Relaxed surfaces of CuSn (P63/mmc)

Miller indices refer to the conventional cell with roughly a = 4.1 Å, c = 5.1 Å. A slab's termination, or an adsorbate's site, needn't be the most stable one. Unless it was free, the lattice is the bulk crystal's, which may come from another functional.

A (10-11) slab (12 Cu and 12 Sn atoms), relaxed in r2SCAN:
24
Lattice="6.5042 0 0 -2.6283 7.8405 0 0 0 23.0259" pbc="T T F"
Cu 3.669 7.793 7.691
Sn 2.816 3.194 8.318
Sn 1.368 6.967 8.295
Cu 1.897 0.692 8.572
Sn -0.354 2.201 8.943
Cu 0.58 4.56 8.93
Sn -1.635 5.867 8.886
Cu 3.883 1.359 10.005
Cu 2.585 5.186 10.131
Sn 1.641 0.597 11.166
Cu 5.788 1.904 11.639
Sn 0.294 4.432 11.594
Cu 4.49 5.912 11.601
Sn 2.084 7.267 11.643
Sn 3.515 3.345 11.841
Cu -0.094 6.603 13.116
Cu 1.212 2.498 13.182
Cu 0.312 0.094 13.35
Cu 2.008 7.172 14.325
Sn 5.369 2.001 14.397
Sn 4.248 5.58 14.399
Cu 3.113 3.287 14.485
Sn 0.843 4.701 14.841
Sn 2.434 0.764 15.002

A (10-11) slab with H added as an adsorbate (12 Cu, 1 H and 12 Sn atoms), relaxed in r2SCAN with the first 13 atoms held:
25
Lattice="6.5042 0 0 -2.6283 7.8405 0 0 0 23.0259" pbc="T T F"
Cu 3.669 7.793 6.441
Sn 1.368 6.967 7.045
Sn 2.816 3.194 7.068
Cu 1.897 0.692 7.322
Sn -1.635 5.867 7.636
Sn -0.354 2.201 7.693
Cu 0.58 4.56 7.68
Cu 3.883 1.359 8.755
Cu 2.585 5.186 8.881
Sn 1.641 0.597 9.916
Sn 0.294 4.432 10.344
Cu 5.788 1.904 10.389
Cu 4.49 5.912 10.351
Sn 2.057 7.244 10.376
Sn 3.511 3.367 10.543
Cu 1.202 2.511 11.934
Cu -0.115 6.556 11.914
Cu 0.273 0.101 12.08
Sn 4.216 5.575 13.12
Cu 2.01 7.164 13.067
Sn 5.401 2.016 13.228
Cu 3.137 3.285 13.178
Sn 2.466 0.775 13.574
Sn 0.865 4.685 13.626
H 2.003 0.605 15.232

A (10-11) slab with H added as an adsorbate (12 Cu, 1 H and 12 Sn atoms), relaxed in r2SCAN with the first 13 atoms held:
25
Lattice="6.5042 0 0 -2.6283 7.8405 0 0 0 23.0259" pbc="T T F"
Cu 3.669 7.793 6.441
Sn 1.368 6.967 7.045
Sn 2.816 3.194 7.068
Cu 1.897 0.692 7.322
Sn -1.635 5.867 7.636
Sn -0.354 2.201 7.693
Cu 0.58 4.56 7.68
Cu 3.883 1.359 8.755
Cu 2.585 5.186 8.881
Sn 1.641 0.597 9.916
Sn 0.294 4.432 10.344
Cu 5.788 1.904 10.389
Cu 4.49 5.912 10.351
Sn 2.074 7.255 10.434
Sn 3.489 3.334 10.565
Cu -0.097 6.613 11.83
Cu 1.177 2.491 11.937
Cu 0.29 0.064 12.093
Sn 5.264 1.957 13.084
Cu 3.056 3.341 13.205
Sn 4.342 5.568 13.215
Cu 1.999 7.16 13.172
Sn 2.381 0.784 13.749
Sn 0.806 4.755 13.711
H 1.76 6.332 14.524

A (10-11) slab with CO added as an adsorbate (1 C, 12 Cu, 1 O and 12 Sn atoms), relaxed in r2SCAN with the first 13 atoms held:
26
Lattice="6.5042 0 0 -2.6283 7.8405 0 0 0 23.0259" pbc="T T F"
Cu 3.669 7.793 6.441
Sn 1.368 6.967 7.045
Sn 2.816 3.194 7.068
Cu 1.897 0.692 7.322
Sn -1.635 5.867 7.636
Sn -0.354 2.201 7.693
Cu 0.58 4.56 7.68
Cu 3.883 1.359 8.755
Cu 2.585 5.186 8.881
Sn 1.641 0.597 9.916
Sn 0.294 4.432 10.344
Cu 5.788 1.904 10.389
Cu 4.49 5.912 10.351
Sn 2.063 7.245 10.496
Sn 3.517 3.352 10.575
Cu 1.219 2.473 11.854
Cu -0.069 6.6 11.941
Cu 0.268 0.075 12.088
Sn 5.341 2.044 13.09
Sn 4.288 5.525 13.094
Cu 3.059 3.287 13.233
Cu 1.99 7.178 13.342
Sn 0.73 4.541 13.614
Sn 2.283 0.809 13.777
C 2.183 7.061 15.192
O 2.333 7.062 16.322

A (10-11) slab with CO added as an adsorbate (1 C, 12 Cu, 1 O and 12 Sn atoms), relaxed in r2SCAN with the first 13 atoms held:
26
Lattice="6.5042 0 0 -2.6283 7.8405 0 0 0 23.0259" pbc="T T F"
Cu 3.669 7.793 6.441
Sn 1.368 6.967 7.045
Sn 2.816 3.194 7.068
Cu 1.897 0.692 7.322
Sn -1.635 5.867 7.636
Sn -0.354 2.201 7.693
Cu 0.58 4.56 7.68
Cu 3.883 1.359 8.755
Cu 2.585 5.186 8.881
Sn 1.641 0.597 9.916
Sn 0.294 4.432 10.344
Cu 5.788 1.904 10.389
Cu 4.49 5.912 10.351
Sn 2.043 7.251 10.4
Sn 3.506 3.341 10.555
Cu 1.228 2.503 11.936
Cu -0.151 6.579 11.886
Cu 0.266 0.09 12.051
Cu 1.975 7.204 13.07
Sn 5.39 2.045 13.157
Cu 3.145 3.333 13.222
Sn 4.237 5.69 13.379
Sn 0.89 4.72 13.574
Sn 2.436 0.764 13.67
C -1.397 7.083 15.242
O -1.546 7.074 16.386
